Relaxed structures: P63mc GaN(11-20) on Pna21 ZnGeN2(010)

1 cell of GaN(11-20) on 1 of ZnGeN2(010), with [0001] along [001]; the film is strained by +0.0% and −1.3% in the plane and +0.6% along its normal. The learned potential PET-MAD placed the film on the substrate, for up to three pairs of terminations. DFT then relaxed up to 6 Å on each side of the interface, with the rest of the substrate held and the rest of the film rigid, and the same atoms of each slab alone.

The interface (24 Ga, 12 Ge, 48 N and 12 Zn atoms), relaxed in r2SCAN+rVV10:
96
Lattice="5.1819 0 0 0 5.4392 0 0 0 50.4" pbc="T T F"
N 3.163 2.27 6.725
N 0.75 0.405 7.008
Zn 5.032 2.155 7.031
Ge 2.498 0.713 7.171
Zn 2.579 3.211 8.421
N 3.332 5.062 8.379
Ge 0.012 5.018 8.476
N 0.553 3.254 8.582
N 0.553 0.531 10.001
Zn 2.589 0.462 10.14
Ge 5.174 2.307 10.1
N 3.313 2.367 10.178
N 0.731 3.08 11.604
Ge 2.591 3.138 11.7
Zn 0.004 4.986 11.692
N 3.152 4.909 11.796
N 3.152 2.189 13.205
Ge 2.591 0.418 13.301
Zn 0.004 2.267 13.309
N 0.731 0.36 13.396
N 3.322 5.079 14.814
Zn 2.595 3.172 14.902
Ge 0 5.021 14.909
N 0.561 3.25 15.006
N 0.561 0.53 16.414
Zn 2.595 0.453 16.518
Ge 0 2.301 16.511
N 3.322 2.36 16.606
N 0.731 3.08 18.024
Ge 2.591 3.138 18.119
Zn 0.004 4.986 18.112
N 3.152 4.909 18.216
N 3.152 2.189 19.624
Ge 2.59 0.419 19.713
Zn 0.004 2.267 19.724
N 0.731 0.364 19.806
N 3.322 5.075 21.215
Zn 2.598 3.176 21.32
Ge 5.177 5.028 21.315
N 0.564 3.26 21.431
N 0.563 0.54 22.806
Zn 2.59 0.449 22.918
Ge 5.178 2.299 22.915
N 3.321 2.347 23.024
N 0.732 3.066 24.463
Ge 2.62 3.183 24.515
Zn 5.169 5.012 24.509
N 3.16 4.917 24.564
Ga 2.561 0.428 26.108
Ga 0.017 2.251 26.108
N 3.226 2.288 26.065
N 0.645 0.466 26.157
N 0.638 3.178 27.689
Ga 2.584 3.189 27.702
N 3.231 5.005 27.715
Ga 5.176 5.006 27.703
N 0.638 0.454 29.309
Ga 2.582 0.458 29.3
Ga -0.001 2.275 29.289
N 3.231 2.283 29.283
N 0.64 3.172 30.886
Ga 2.587 3.178 30.887
N 3.231 5.001 30.893
Ga 5.177 4.996 30.892
N 0.64 0.453 32.483
Ga 2.589 0.458 32.484
N 3.23 2.284 32.484
Ga 5.179 2.279 32.483
N 0.64 3.172 34.083
Ga 2.589 3.177 34.084
N 3.23 5.003 34.084
Ga 5.179 4.998 34.083
N 0.64 0.453 35.683
Ga 2.589 0.458 35.685
N 3.23 2.284 35.685
Ga 5.179 2.279 35.683
N 0.64 3.172 37.284
Ga 2.589 3.177 37.285
N 3.23 5.003 37.285
Ga 5.179 4.998 37.284
N 0.64 0.453 38.884
Ga 2.589 0.458 38.885
N 3.23 2.284 38.885
Ga 5.179 2.279 38.884
N 0.632 3.162 40.488
Ga 2.582 3.185 40.461
N 3.223 5.012 40.488
Ga 5.174 4.991 40.46
N 0.644 0.449 42.081
Ga 2.589 0.475 42.121
N 3.233 2.285 42.082
Ga 5.178 2.258 42.121
Ga 2.459 3.362 43.461
Ga 5.052 4.81 43.459
N 0.653 3.147 43.688
N 3.246 5.023 43.689

The strained slab of P63mc GaN(11-20) alone (24 Ga and 24 N atoms), relaxed in r2SCAN+rVV10:
48
Lattice="5.1819 0 0 0 5.4392 0 0 0 30.72" pbc="T T F"
N 0.661 0.437 6.56
N 3.252 2.3 6.561
Ga 2.469 0.637 6.774
Ga 5.06 2.101 6.774
Ga 2.597 3.194 8.123
Ga 0.006 4.983 8.123
N 0.652 3.174 8.163
N 3.243 5.003 8.163
N 0.642 0.445 9.762
Ga 2.591 0.466 9.781
Ga 0 2.273 9.78
N 3.233 2.293 9.762
N 0.647 3.175 11.363
Ga 2.594 3.179 11.358
Ga 0.004 4.999 11.357
N 3.238 5.003 11.363
N 0.645 0.454 12.956
Ga 2.594 0.459 12.957
Ga 0.002 2.28 12.956
N 3.235 2.285 12.957
N 0.645 3.174 14.556
Ga 2.594 3.179 14.557
Ga 0.002 5 14.556
N 3.235 5.005 14.557
N 0.645 0.454 16.156
Ga 2.594 0.459 16.157
Ga 0.002 2.28 16.156
N 3.235 2.285 16.158
N 0.645 3.174 17.757
Ga 2.594 3.179 17.758
Ga 0.002 5 17.757
N 3.235 5.005 17.758
N 0.645 0.454 19.357
Ga 2.594 0.459 19.358
Ga 0.002 2.28 19.357
N 3.235 2.285 19.358
Ga 2.587 3.186 20.934
Ga 5.179 4.992 20.933
N 0.637 3.163 20.961
N 3.229 5.014 20.961
N 0.649 0.451 22.554
Ga 2.594 0.477 22.594
Ga 0.002 2.259 22.594
N 3.238 2.287 22.555
Ga 2.464 3.364 23.934
Ga 5.057 4.812 23.932
N 0.658 3.148 24.161
N 3.251 5.024 24.162

The interface (24 Ga, 12 Ge, 48 N and 12 Zn atoms), relaxed in r2SCAN+rVV10:
96
Lattice="5.1819 0 0 0 5.4392 0 0 0 50.4" pbc="T T F"
N 0.705 3.039 6.734
N 3.161 4.91 6.986
Ge 2.374 3.295 7.142
Zn 5.066 4.74 7.053
N 3.169 2.18 8.358
Zn 5.179 2.222 8.413
Ge 2.58 0.425 8.463
N 0.723 0.347 8.568
N 3.314 5.092 9.992
Zn 2.585 3.19 10.12
Ge 5.177 5.018 10.099
N 0.551 3.241 10.172
N 0.561 0.53 11.591
Zn 2.595 0.453 11.694
Ge 0 2.301 11.687
N 3.322 2.36 11.782
N 0.731 3.08 13.2
Ge 2.591 3.138 13.295
Zn 0.004 4.986 13.288
N 3.152 4.909 13.392
N 3.152 2.189 14.8
Ge 2.591 0.418 14.897
Zn 0.004 2.267 14.904
N 0.731 0.36 14.992
N 3.322 5.079 16.41
Zn 2.595 3.172 16.498
Ge 0 5.021 16.505
N 0.561 3.25 16.602
N 0.561 0.53 18.01
Zn 2.595 0.453 18.114
Ge 0 2.301 18.107
N 3.322 2.36 18.202
N 0.731 3.08 19.62
Ge 2.591 3.136 19.709
Zn 0.004 4.984 19.707
N 3.152 4.905 19.8
N 3.155 2.183 21.201
Ge 2.599 0.415 21.303
Zn 0.002 2.26 21.315
N 0.739 0.359 21.42
N 3.328 5.063 22.799
Zn 2.601 3.163 22.904
Ge 5.177 5.003 22.91
N 0.572 3.239 23.023
N 0.554 0.505 24.458
Zn 2.607 0.457 24.505
N 3.311 2.322 24.55
Ge 5.134 2.3 24.504
N 0.642 3.136 26.052
Ga 2.616 3.17 26.102
Ga 5.145 4.994 26.097
N 3.234 4.966 26.152
N 0.643 0.434 27.677
Ga 2.594 0.438 27.693
N 3.227 2.263 27.711
Ga 5.168 2.253 27.695
N 0.64 3.161 29.273
Ga 2.59 3.169 29.291
N 3.229 4.991 29.303
Ga 5.173 4.986 29.283
N 0.639 0.445 30.877
Ga 2.587 0.451 30.885
N 3.231 2.274 30.887
Ga 5.177 2.269 30.879
N 0.639 3.165 32.476
Ga 2.588 3.17 32.477
N 3.23 4.996 32.477
Ga 5.179 4.991 32.476
N 0.639 0.445 34.076
Ga 2.588 0.451 34.077
N 3.23 2.277 34.077
Ga 5.179 2.271 34.076
N 0.639 3.165 35.677
Ga 2.588 3.17 35.678
N 3.23 4.996 35.678
Ga 5.179 4.991 35.677
N 0.639 0.445 37.277
Ga 2.588 0.451 37.278
N 3.23 2.277 37.278
Ga 5.179 2.271 37.277
N 0.639 3.165 38.877
Ga 2.588 3.17 38.879
N 3.23 4.996 38.879
Ga 5.179 4.991 38.877
N 0.632 0.435 40.481
Ga 2.582 0.458 40.454
N 3.223 2.286 40.481
Ga 5.173 2.264 40.453
N 0.644 3.162 42.075
Ga 2.589 3.188 42.114
N 3.232 4.998 42.075
Ga 5.178 4.97 42.114
Ga 2.459 0.636 43.455
Ga 5.052 2.084 43.453
N 0.653 0.42 43.681
N 3.246 2.296 43.682
